Relaxed point defects in AgMg2AlTe4 (I-42m)

Each is one defect in a periodic cell, named by the atoms that it adds and removes. Nearby atoms may have rearranged, and its site needn't be the most stable one. Unless it was free, the lattice is the bulk crystal's, which may come from another functional.

One interstitial Co atom (Ag6Al6CoMg12Te24, charge -3), loosely relaxed in r2SCAN+rVV10:
49
Lattice="3.2011 -9.6032 -6.2068 3.2011 9.6032 -6.2068 9.6032 -3.2011 6.2068" pbc="T T T"
Mg 9.467 -0.325 -9.52
Mg 6.384 -3.248 -9.334
Mg 6.371 3.264 -9.219
Te 7.959 1.395 -7.849
Te 7.955 -4.91 -7.711
Te 4.859 -1.568 -7.684
Te 11.405 -1.372 -7.728
Te 4.964 4.991 -7.738
Ag 9.727 -3.15 -6.373
Al 6.42 0.013 -6.255
Al 6.557 -6.548 -6.136
Ag 3.217 -3.169 -6.054
Al 12.823 0.028 -6.078
Te 7.784 4.627 -4.925
Te 4.614 7.787 -4.924
Te 7.99 -1.522 -4.791
Te 4.82 1.526 -4.818
Te 4.962 -4.982 -4.722
Te 11.277 -4.861 -4.692
Te 11.263 1.589 -4.657
Te 14.381 -1.523 -4.64
Te 8 -8.014 -4.501
Mg 9.237 6.268 -3.276
Mg 6.428 -3.198 -3.2
Mg 3.195 -0.023 -3.192
Mg 6.381 3.142 -3.154
Mg 12.813 -3.184 -3.074
Mg 9.588 0.03 -3.109
Mg 9.628 -6.378 -3.014
Mg 12.812 3.175 -2.994
Te 4.691 -1.739 -1.729
Te 10.966 4.762 -1.586
Te 8.044 -4.68 -1.491
Te 11.068 -1.682 -1.502
Te 1.744 1.656 -1.501
Te 8.037 1.65 -1.461
Te 11.169 -8.033 -1.384
Ag 12.845 0.111 -0.252
Ag 6.41 -6.532 -0.139
Ag 6.364 -0.116 -0.107
Al 9.598 3.207 0.002
Al 9.445 -3.077 0.075
Al 4.167 -2.227 0.955
Te 10.996 -4.666 1.501
Te 11.084 1.618 1.482
Te 7.985 -1.669 1.741
Co 5.438 -0.942 2.234
Mg 9.595 0.007 3.195
Ag 9.482 -3.16 6.081

One interstitial Co atom (Ag6Al6CoMg12Te24, charge -2, atomic moments summing to 1 μB), loosely relaxed in r2SCAN+rVV10:
49
Lattice="3.2011 -9.6032 -6.2068 3.2011 9.6032 -6.2068 9.6032 -3.2011 6.2068" pbc="T T T"
Mg 6.37 -3.233 -9.356
Mg 9.479 -0.23 -9.444
Mg 6.312 3.264 -9.226
Te 7.927 1.447 -7.813
Te 7.922 -4.908 -7.745
Te 4.85 -1.561 -7.71
Te 11.338 -1.446 -7.672
Te 4.989 5.005 -7.692
Ag 9.63 -3.219 -6.294
Al 6.399 0.01 -6.256
Al 6.458 -6.466 -6.192
Ag 3.203 -3.185 -6.112
Al 12.811 0.018 -6.114
Te 7.827 4.697 -4.854
Te 4.686 7.832 -4.862
Te 7.944 -1.53 -4.773
Te 4.814 1.516 -4.803
Te 4.907 -4.949 -4.709
Te 11.274 -4.891 -4.714
Te 14.351 -1.531 -4.679
Te 11.259 1.562 -4.691
Te 7.92 -7.97 -4.593
Mg 6.397 -3.194 -3.155
Mg 3.206 -0.032 -3.156
Mg 6.371 3.149 -3.164
Mg 9.351 6.273 -3.205
Mg 9.606 -6.399 -3.065
Mg 12.799 -3.2 -3.103
Mg 9.587 0.004 -3.13
Mg 12.834 3.117 -3.008
Te 4.723 -1.695 -1.62
Te 11.039 4.732 -1.566
Te 8.054 -4.704 -1.513
Te 11.09 -1.683 -1.52
Te 1.712 1.656 -1.519
Te 8.059 1.666 -1.505
Te 11.138 -8.067 -1.445
Ag 12.866 0.099 -0.251
Ag 6.399 -6.491 -0.107
Ag 6.411 -0.041 -0.062
Al 9.533 -3.154 0.017
Al 9.61 3.195 -0.02
Al 4.172 -2.225 1.005
Te 11.036 -4.71 1.508
Te 11.095 1.613 1.459
Te 8.028 -1.728 1.643
Co 5.511 -0.884 2.293
Mg 9.594 -0.006 3.137
Ag 9.518 -3.173 6.111

One interstitial Co atom (Ag6Al6CoMg12Te24, atomic moments summing to 1.1 μB), relaxed in r2SCAN+rVV10:
49
Lattice="3.2011 -9.6032 -6.2068 3.2011 9.6032 -6.2068 9.6032 -3.2011 6.2068" pbc="T T T"
Mg 6.382 -3.154 -9.234
Te 7.905 -4.853 -7.666
Te 4.837 -1.487 -7.683
Te 11.313 -1.489 -7.717
Te 7.935 1.536 -7.687
Te 4.9 4.912 -7.703
Al 6.412 -6.398 -6.159
Ag 9.634 -3.166 -6.243
Al 6.404 0.011 -6.201
Ag 3.245 3.199 -6.238
Ag 9.607 3.217 -6.185
Ag 3.21 -3.177 -6.142
Te 7.956 -7.9 -4.658
Te 4.897 -4.863 -4.663
Te 11.264 -4.818 -4.701
Te 7.91 -1.554 -4.743
Te 14.347 -1.503 -4.701
Te 4.863 1.517 -4.718
Te 11.29 1.532 -4.697
Te 7.944 4.908 -4.68
Te 4.87 7.917 -4.672
Mg 9.592 -0.035 -3.173
Mg 6.401 -9.591 -3.094
Mg 3.209 -6.39 -3.084
Mg 9.641 -6.356 -3.074
Mg 6.415 -3.176 -3.059
Mg 12.8 -3.165 -3.116
Mg 3.223 0.019 -3.059
Mg 12.783 3.217 -3.069
Mg 6.298 3.279 -3.144
Te 7.995 1.656 -1.699
Te 11.149 -8.042 -1.458
Te 8.094 -4.7 -1.458
Te 11.127 -1.641 -1.513
Te 11.068 4.684 -1.47
Te 4.756 -1.643 -1.438
Te 1.691 1.644 -1.415
Al 9.623 -9.576 0.015
Al 3.214 -3.181 0.028
Al 9.65 -3.179 0.009
Ag 6.446 0.06 0.031
Al 9.506 3.149 0.022
Ag 12.761 6.346 0.01
Co 8.991 0.941 0.57
Te 8.186 -1.593 1.523
Te 11.126 -4.699 1.556
Te 11.232 1.62 1.572
Mg 6.444 -3.158 3.11
Mg 9.682 0.039 3.216

One interstitial Co atom (Ag6Al6CoMg12Te24, charge +2, atomic moments summing to 2.7 μB), relaxed in r2SCAN+rVV10:
49
Lattice="3.2011 -9.6032 -6.2068 3.2011 9.6032 -6.2068 9.6032 -3.2011 6.2068" pbc="T T T"
Mg 6.397 -3.193 -9.342
Mg 9.451 0.036 -9.317
Te 7.941 -4.9 -7.776
Te 4.868 -1.511 -7.769
Te 11.339 -1.439 -7.807
Te 7.888 1.575 -7.701
Te 4.885 4.904 -7.727
Al 6.374 -6.365 -6.316
Ag 9.539 -3.229 -6.232
Ag 15.975 -3.22 -6.173
Ag 3.242 -3.122 -6.198
Al 6.367 0.015 -6.249
Ag 3.223 3.249 -6.214
Ag 9.572 3.218 -6.206
Al 12.778 0.032 -6.097
Te 4.871 -4.893 -4.766
Te 11.303 -4.795 -4.77
Te 7.942 -1.492 -4.789
Te 14.329 -1.505 -4.71
Te 4.843 1.508 -4.748
Te 11.229 1.557 -4.697
Te 7.892 4.869 -4.719
Te 4.883 7.915 -4.73
Te 7.926 -7.859 -4.6
Co 9.579 -9.597 -3.335
Mg 6.382 -3.139 -3.194
Mg 3.218 -0.045 -3.155
Mg 6.392 3.141 -3.154
Mg 3.19 -6.369 -3.112
Mg 9.61 -6.173 -3.105
Mg 12.783 -3.148 -3.091
Mg 9.547 0.016 -3.109
Mg 12.791 3.196 -3.097
Mg 9.596 6.248 -3.093
Te 11.035 -8.117 -1.6
Te 7.985 -4.66 -1.498
Te 4.759 -1.65 -1.491
Te 11.109 -1.606 -1.496
Te 1.705 1.584 -1.474
Te 8.027 1.659 -1.473
Te 11.139 4.696 -1.466
Al 9.617 -3.196 -0.098
Al 3.213 -3.19 -0.029
Al 9.58 3.182 -0.008
Ag 6.385 0.005 0.07
Te 11.064 -4.726 1.456
Te 11.12 1.689 1.49
Te 8.093 -1.678 1.625
Mg 9.758 0.001 3.153

One interstitial Fe atom (Ag6Al6FeMg12Te24, charge +2, atomic moments summing to 3.6 μB), relaxed in r2SCAN+rVV10:
49
Lattice="3.2011 -9.6032 -6.2068 3.2011 9.6032 -6.2068 9.6032 -3.2011 6.2068" pbc="T T T"
Ag 6.385 -0.005 -12.382
Mg 6.397 -3.186 -9.357
Mg 9.488 0.022 -9.308
Te 7.933 -4.897 -7.789
Te 4.876 -1.503 -7.779
Te 11.329 -1.472 -7.751
Te 7.909 1.567 -7.705
Te 4.889 4.9 -7.721
Al 6.35 -6.34 -6.331
Al 6.377 0.015 -6.255
Ag 9.508 -3.253 -6.211
Ag 3.251 -3.103 -6.205
Ag 3.217 3.243 -6.217
Ag 9.584 3.206 -6.196
Al 12.787 0.032 -6.094
Te 4.859 -4.88 -4.765
Te 11.306 -4.793 -4.768
Te 7.939 -1.49 -4.78
Te 4.848 1.507 -4.756
Te 14.344 -1.5 -4.705
Te 11.236 1.551 -4.686
Te 7.894 4.866 -4.724
Te 4.895 7.925 -4.731
Te 7.922 -7.852 -4.636
Fe 9.552 -9.592 -3.317
Mg 6.382 -3.141 -3.192
Mg 3.217 -0.039 -3.162
Mg 6.393 3.14 -3.159
Mg 3.201 -6.37 -3.102
Mg 9.619 -6.176 -3.112
Mg 12.787 -3.138 -3.094
Mg 9.546 0.017 -3.103
Mg 12.799 3.192 -3.091
Mg 9.588 6.239 -3.084
Te 11.045 -8.093 -1.565
Te 7.984 -4.676 -1.504
Te 4.754 -1.649 -1.502
Te 11.099 -1.616 -1.491
Te 1.696 1.6 -1.492
Te 8.025 1.663 -1.474
Te 11.147 4.699 -1.463
Al 9.619 -3.221 -0.098
Al 3.217 -3.186 -0.03
Al 9.579 3.186 -0.011
Ag 6.379 0.001 0.078
Te 11.071 -4.73 1.461
Te 11.115 1.687 1.484
Te 8.075 -1.689 1.595
Mg 9.719 0.011 3.136

One interstitial Fe atom (Ag6Al6FeMg12Te24, charge +4, atomic moments summing to 3.7 μB), relaxed in r2SCAN+rVV10:
49
Lattice="3.2011 -9.6032 -6.2068 3.2011 9.6032 -6.2068 9.6032 -3.2011 6.2068" pbc="T T T"
Ag 6.391 -0.008 -12.366
Mg 6.409 -3.234 -9.363
Mg 9.414 0.01 -9.313
Te 7.963 -4.918 -7.776
Te 4.88 -1.549 -7.793
Te 11.336 -1.459 -7.78
Te 7.915 1.574 -7.673
Te 4.917 4.879 -7.675
Al 6.372 -6.343 -6.315
Al 6.396 -0.042 -6.286
Ag 9.531 -3.253 -6.209
Ag 3.283 -3.098 -6.16
Ag 3.241 3.236 -6.199
Ag 9.589 3.195 -6.165
Al 12.808 0.016 -6.07
Te 11.311 -4.79 -4.76
Te 7.96 -1.504 -4.775
Te 4.858 1.472 -4.806
Te 4.88 -4.894 -4.748
Te 14.349 -1.524 -4.697
Te 11.248 1.536 -4.693
Te 7.901 4.866 -4.735
Te 4.879 7.898 -4.741
Te 7.969 -7.92 -4.587
Fe 9.599 -9.587 -3.232
Mg 6.391 -3.139 -3.181
Mg 3.219 -0.054 -3.159
Mg 6.393 3.127 -3.186
Mg 3.206 -6.387 -3.101
Mg 9.621 -6.155 -3.096
Mg 12.792 -3.151 -3.07
Mg 9.555 0.01 -3.088
Mg 12.784 3.159 -3.05
Mg 9.601 6.203 -3.079
Te 11.085 -8.109 -1.572
Te 7.977 -4.678 -1.461
Te 4.788 -1.625 -1.496
Te 8.017 1.655 -1.482
Te 11.108 -1.63 -1.42
Te 1.73 1.568 -1.449
Te 11.161 4.7 -1.44
Al 9.627 -3.259 -0.056
Al 3.248 -3.158 -0.031
Al 9.558 3.195 -0.029
Ag 6.41 0.006 0.094
Te 11.117 1.68 1.439
Te 11.073 -4.774 1.498
Te 8.058 -1.649 1.637
Mg 9.817 -0.015 3.148

One interstitial Fe atom (Ag6Al6FeMg12Te24, atomic moments summing to 2.1 μB), relaxed in r2SCAN+rVV10:
49
Lattice="3.2011 -9.6032 -6.2068 3.2011 9.6032 -6.2068 9.6032 -3.2011 6.2068" pbc="T T T"
Mg 6.39 -3.237 -9.372
Mg 9.516 -0.037 -9.356
Mg 6.368 3.181 -9.355
Te 7.91 -4.909 -7.755
Te 11.176 -1.608 -7.812
Te 4.931 -1.479 -7.79
Te 7.934 1.554 -7.742
Te 4.88 4.872 -7.749
Al 6.419 0.031 -6.252
Al 6.4 -6.433 -6.25
Ag 9.504 -3.286 -6.141
Ag 3.454 -2.962 -5.992
Te 14.284 -1.509 -4.755
Te 7.908 4.845 -4.765
Te 4.832 7.902 -4.788
Te 7.916 -7.95 -4.684
Te 4.921 -4.918 -4.697
Te 11.265 -4.899 -4.729
Te 7.919 -1.496 -4.729
Te 4.871 1.512 -4.743
Te 11.274 1.507 -4.72
Mg 12.782 -3.192 -3.151
Mg 9.622 -6.452 -3.08
Mg 6.419 -3.195 -3.118
Mg 3.215 -0.004 -3.113
Mg 9.604 0.007 -3.109
Mg 6.404 3.179 -3.142
Mg 12.779 3.179 -3.117
Mg 9.57 6.343 -3.137
Fe 9.653 -9.377 -2.42
Te 8.083 -4.738 -1.531
Te 4.744 -1.675 -1.507
Te 11.126 -1.681 -1.52
Te 1.664 1.66 -1.533
Te 8.05 1.657 -1.507
Te 11.107 4.707 -1.521
Te 11.379 -7.858 -1.423
Al 9.612 -9.547 -0.076
Ag 6.432 -6.415 -0.019
Al 3.199 -3.21 -0.041
Al 9.604 -3.215 -0.042
Ag 12.811 0.006 -0.035
Al 9.587 3.186 -0.025
Ag 6.413 -0.016 0.057
Te 11.1 -4.709 1.52
Te 8.082 -1.718 1.516
Te 11.102 1.646 1.46
Mg 9.561 0.006 3.105
Ag 9.558 -3.179 6.173

One interstitial Fe atom (Ag6Al6FeMg12Te24, charge -2, atomic moments summing to 2.1 μB), relaxed in r2SCAN+rVV10:
49
Lattice="3.2011 -9.6032 -6.2068 3.2011 9.6032 -6.2068 9.6032 -3.2011 6.2068" pbc="T T T"
Mg 9.424 -0.251 -9.474
Mg 6.363 -3.234 -9.363
Mg 6.333 3.261 -9.212
Te 7.924 -4.904 -7.752
Te 7.934 1.432 -7.804
Te 4.844 -1.568 -7.713
Te 11.369 -1.428 -7.659
Te 4.99 5.007 -7.706
Ag 9.634 -3.196 -6.314
Al 6.388 0.004 -6.258
Al 6.453 -6.453 -6.206
Ag 3.193 -3.195 -6.122
Al 12.828 0.031 -6.068
Te 7.792 4.673 -4.89
Te 4.672 7.799 -4.897
Te 7.939 -1.535 -4.78
Te 4.801 1.51 -4.811
Te 4.901 -4.946 -4.718
Te 11.271 -4.88 -4.726
Te 14.374 -1.533 -4.657
Te 11.251 1.573 -4.67
Te 7.892 -7.919 -4.557
Mg 6.384 -3.192 -3.163
Mg 3.206 -0.05 -3.165
Mg 6.364 3.135 -3.169
Mg 9.337 6.21 -3.244
Mg 9.62 -6.376 -3.053
Mg 12.803 -3.202 -3.107
Mg 9.572 0.004 -3.131
Mg 12.829 3.13 -3.001
Te 4.729 -1.689 -1.621
Te 11.031 4.742 -1.557
Te 8.046 -4.698 -1.514
Te 11.088 -1.682 -1.532
Te 1.722 1.651 -1.523
Te 8.049 1.661 -1.497
Te 11.133 -8.072 -1.448
Ag 12.871 0.096 -0.269
Ag 6.406 -6.491 -0.104
Al 9.541 -3.16 0.003
Ag 6.404 -0.03 -0.041
Al 9.607 3.192 -0.02
Al 4.194 -2.209 1.027
Te 11.036 -4.718 1.498
Te 11.096 1.607 1.45
Te 8.076 -1.751 1.675
Fe 5.56 -0.847 2.347
Mg 9.612 0.005 3.152
Ag 9.525 -3.165 6.115

One interstitial Fe atom (Ag6Al6FeMg12Te24, charge -4, atomic moments summing to 2.2 μB), loosely relaxed in r2SCAN+rVV10:
49
Lattice="3.2011 -9.6032 -6.2068 3.2011 9.6032 -6.2068 9.6032 -3.2011 6.2068" pbc="T T T"
Mg 6.135 3.086 -9.533
Mg 6.209 -3.098 -9.3
Te 7.826 -4.811 -7.789
Te 11.604 -1.135 -7.784
Te 7.847 1.556 -7.747
Te 4.842 4.812 -7.677
Te 4.933 -1.684 -7.302
Ag 9.537 -2.662 -6.798
Al 6.302 -6.387 -6.301
Ag 15.885 -3.17 -6.261
Al 6.453 0.007 -6.151
Ag 9.538 3.186 -6.23
Al 6.332 6.42 -6.219
Te 10.922 -4.612 -5.196
Te 7.804 -8.027 -4.959
Te 7.951 -1.602 -4.696
Te 11.139 1.439 -4.674
Te 4.826 1.476 -4.665
Te 7.901 4.936 -4.718
Te 4.822 7.97 -4.71
Te 4.969 -4.981 -4.58
Te 14.105 -2.043 -4.422
Fe 12.451 -6.773 -4.086
Mg 9.714 -6.541 -3.509
Mg 6.283 3.29 -3.192
Mg 6.426 -9.576 -3.099
Mg 12.706 -4.107 -3.054
Mg 9.673 -0.197 -3.079
Mg 12.722 3.072 -3.134
Mg 6.4 -3.232 -3.013
Mg 3.109 0.005 -2.994
Te 7.94 1.567 -1.886
Te 11.666 -7.288 -1.649
Te 8.114 -4.935 -1.605
Te 11.138 -2.055 -1.622
Te 1.449 1.804 -1.615
Te 11.018 4.674 -1.569
Te 4.709 -1.662 -1.441
Ag 12.812 -0.355 -0.269
Al 9.273 3.103 -0.225
Al 9.568 -3.408 -0.015
Al 10.175 -9.356 0.458
Ag 7.508 1.097 0.94
Ag 11.828 -7.578 1.17
Te 11.428 1.651 1.246
Te 8.054 -1.774 1.324
Te 11.113 -4.772 1.604
Mg 9.4 0.247 2.837
Mg 6.388 -3.099 3.108

One interstitial Fe atom (Ag6Al6FeMg12Te24, charge -3, atomic moments summing to 1.6 μB), relaxed in r2SCAN+rVV10:
49
Lattice="3.2011 -9.6032 -6.2068 3.2011 9.6032 -6.2068 9.6032 -3.2011 6.2068" pbc="T T T"
Mg 6.365 -3.253 -9.389
Mg 9.461 -0.294 -9.44
Mg 6.35 3.279 -9.235
Te 7.945 -4.91 -7.772
Te 7.923 1.423 -7.82
Te 4.847 -1.592 -7.724
Te 5.016 5.037 -7.703
Te 11.272 -1.415 -7.535
Al 6.377 -0.007 -6.269
Al 6.498 -6.48 -6.198
Ag 9.589 -3.247 -6.231
Ag 3.183 -3.145 -6.052
Al 12.822 0.044 -6.057
Te 7.823 4.669 -4.858
Te 4.66 7.812 -4.905
Te 4.795 1.517 -4.832
Te 4.925 -4.944 -4.742
Te 11.276 -4.936 -4.71
Te 7.896 -1.529 -4.746
Te 14.456 -1.518 -4.744
Te 11.274 1.632 -4.677
Te 7.889 -7.95 -4.527
Mg 12.904 -3.22 -3.222
Mg 3.212 -0.069 -3.192
Mg 9.629 0 -3.177
Mg 6.377 3.109 -3.181
Mg 6.383 -3.22 -3.128
Mg 9.195 6.262 -3.093
Mg 9.59 -6.388 -3.017
Mg 12.872 3.191 -3.024
Te 11.217 -1.691 -1.71
Te 4.702 -1.713 -1.602
Te 1.761 1.663 -1.555
Te 10.996 4.714 -1.565
Te 8.049 -4.692 -1.5
Te 8.064 1.609 -1.51
Te 11.133 -8.038 -1.403
Ag 12.871 0.093 -0.334
Ag 6.398 -6.503 -0.148
Ag 6.425 -0.079 -0.072
Al 9.502 -2.957 -0.032
Al 9.6 3.147 -0.016
Al 4.187 -2.217 1.059
Te 11.095 1.558 1.441
Te 10.998 -4.635 1.463
Te 7.937 -1.738 1.881
Fe 5.555 -0.855 2.348
Mg 9.571 0.016 3.191
Ag 9.547 -3.19 6.011

One interstitial Fe atom (Ag6Al6FeMg12Te24, charge -1, atomic moments summing to 2.8 μB), loosely relaxed in r2SCAN+rVV10:
49
Lattice="3.2011 -9.6032 -6.2068 3.2011 9.6032 -6.2068 9.6032 -3.2011 6.2068" pbc="T T T"
Mg 6.379 -3.231 -9.354
Mg 9.418 -0.179 -9.402
Mg 6.278 3.262 -9.217
Te 7.905 1.483 -7.774
Te 7.901 -4.935 -7.747
Te 4.843 -1.571 -7.721
Te 5.004 5.015 -7.667
Te 11.304 -1.497 -7.62
Al 6.372 0.002 -6.26
Ag 9.592 3.137 -6.277
Al 6.382 -6.442 -6.228
Ag 9.556 -3.266 -6.237
Ag 3.186 -3.201 -6.147
Al 12.815 0.018 -6.102
Te 7.915 -1.531 -4.772
Te 4.806 1.519 -4.809
Te 7.831 4.748 -4.838
Te 4.74 7.837 -4.84
Te 4.867 -4.954 -4.71
Te 11.284 -4.886 -4.725
Te 14.337 -1.541 -4.676
Te 11.248 1.544 -4.697
Te 7.933 -7.913 -4.635
Mg 6.381 -3.208 -3.17
Mg 3.201 -0.034 -3.174
Mg 6.364 3.151 -3.18
Mg 9.42 6.206 -3.18
Mg 9.629 -6.368 -3.067
Mg 12.784 -3.202 -3.091
Mg 9.574 -0.018 -3.135
Mg 12.842 3.073 -3.007
Te 4.712 -1.702 -1.631
Te 11.116 -8.093 -1.474
Te 8.034 -4.72 -1.523
Te 11.077 -1.686 -1.505
Te 1.689 1.632 -1.527
Te 8.075 1.688 -1.534
Te 11.094 4.717 -1.539
Ag 12.878 0.094 -0.264
Ag 6.401 -0.025 -0.143
Al 9.564 -3.224 -0.019
Al 9.618 3.193 -0.023
Al 4.208 -2.19 0.99
Te 11.12 1.625 1.445
Te 11.037 -4.743 1.509
Te 8.09 -1.698 1.589
Fe 5.629 -0.779 2.36
Mg 9.636 0.025 3.134
Ag 9.541 -3.181 6.156

One interstitial Fe atom (Ag6Al6FeMg12Te24, charge +1, atomic moments summing to 2.8 μB), relaxed in r2SCAN+rVV10:
49
Lattice="3.2011 -9.6032 -6.2068 3.2011 9.6032 -6.2068 9.6032 -3.2011 6.2068" pbc="T T T"
Mg 6.4 -3.184 -9.36
Mg 9.556 0.033 -9.314
Te 7.914 -4.895 -7.785
Te 4.881 -1.506 -7.768
Te 11.3 -1.48 -7.72
Te 7.916 1.554 -7.709
Te 4.894 4.909 -7.722
Al 6.363 -6.383 -6.309
Ag 9.517 -3.25 -6.22
Ag 15.988 -3.211 -6.192
Ag 3.22 -3.135 -6.236
Al 6.382 0.016 -6.246
Ag 3.211 3.242 -6.227
Al 12.783 0.025 -6.128
Te 4.857 -4.873 -4.778
Te 11.293 -4.822 -4.751
Te 7.927 -1.498 -4.76
Te 14.347 -1.495 -4.708
Te 4.852 1.517 -4.748
Te 11.247 1.556 -4.69
Te 7.911 4.884 -4.704
Te 4.901 7.941 -4.721
Te 7.888 -7.795 -4.629
Fe 9.538 -9.613 -3.36
Mg 6.373 -3.162 -3.174
Mg 3.206 -0.036 -3.154
Mg 3.215 -6.368 -3.109
Mg 9.608 -6.245 -3.099
Mg 12.801 -3.157 -3.116
Mg 9.555 0.024 -3.107
Mg 6.399 3.158 -3.143
Mg 9.598 6.325 -3.073
Te 11.053 -8.1 -1.554
Te 8.013 -4.673 -1.508
Te 4.756 -1.642 -1.491
Te 11.123 -1.625 -1.524
Te 1.677 1.615 -1.517
Te 8.018 1.649 -1.465
Te 11.127 4.7 -1.471
Al 9.612 -3.181 -0.086
Ag 6.383 -6.383 -0.001
Al 3.22 -3.18 -0.016
Al 9.576 3.181 -0.008
Ag 6.369 0.004 0.127
Te 11.084 -4.724 1.445
Te 11.107 1.679 1.492
Te 8.113 -1.736 1.587
Mg 9.601 -6.389 3.105
Mg 9.66 0.001 3.124

One interstitial Fe atom (Ag6Al6FeMg12Te24, charge +3, atomic moments summing to 4.3 μB), relaxed in r2SCAN+rVV10:
49
Lattice="3.2011 -9.6032 -6.2068 3.2011 9.6032 -6.2068 9.6032 -3.2011 6.2068" pbc="T T T"
Mg 6.531 -3.149 -9.179
Te 7.975 -4.926 -7.674
Te 4.812 -1.561 -7.711
Te 11.249 -1.447 -7.712
Te 7.91 1.525 -7.729
Te 4.864 4.881 -7.676
Ag 9.586 -3.123 -6.255
Al 6.38 -0.003 -6.281
Ag 3.214 -9.545 -6.172
Al 6.432 -6.429 -6.172
Ag 3.232 -3.259 -6.161
Ag 9.582 3.154 -6.234
Al 6.393 6.391 -6.166
Te 7.839 -1.555 -4.751
Te 4.824 1.482 -4.766
Te 7.978 -7.964 -4.72
Te 4.907 -4.914 -4.696
Te 11.217 -4.81 -4.712
Te 14.343 -1.455 -4.725
Te 11.312 1.581 -4.723
Te 7.963 4.852 -4.715
Te 4.843 7.917 -4.718
Mg 9.588 -0.008 -3.378
Mg 12.937 -3.23 -3.228
Mg 6.284 3.231 -3.249
Mg 6.364 -9.578 -3.143
Mg 3.204 -6.374 -3.083
Mg 9.591 -6.413 -3.115
Mg 6.374 -3.226 -3.094
Mg 3.261 -0.041 -3.062
Mg 12.822 3.2 -3.077
Mg 9.454 6.385 -3.004
Te 11.111 -8.023 -1.476
Te 8.058 -4.756 -1.508
Te 11.037 -1.649 -1.5
Te 1.742 1.633 -1.475
Te 8.168 1.657 -1.503
Te 11.167 4.804 -1.514
Te 4.761 -1.709 -1.439
Al 9.6 -9.571 -0.009
Al 9.627 -3.383 0.007
Ag 6.459 -0.017 -0.006
Fe 9.606 -0.002 0.002
Ag 12.769 0.017 -0.014
Al 9.59 3.399 -0.018
Te 11.182 -4.755 1.538
Te 8.191 -1.658 1.504
Te 11.034 1.678 1.475
Mg 9.627 0.009 3.357
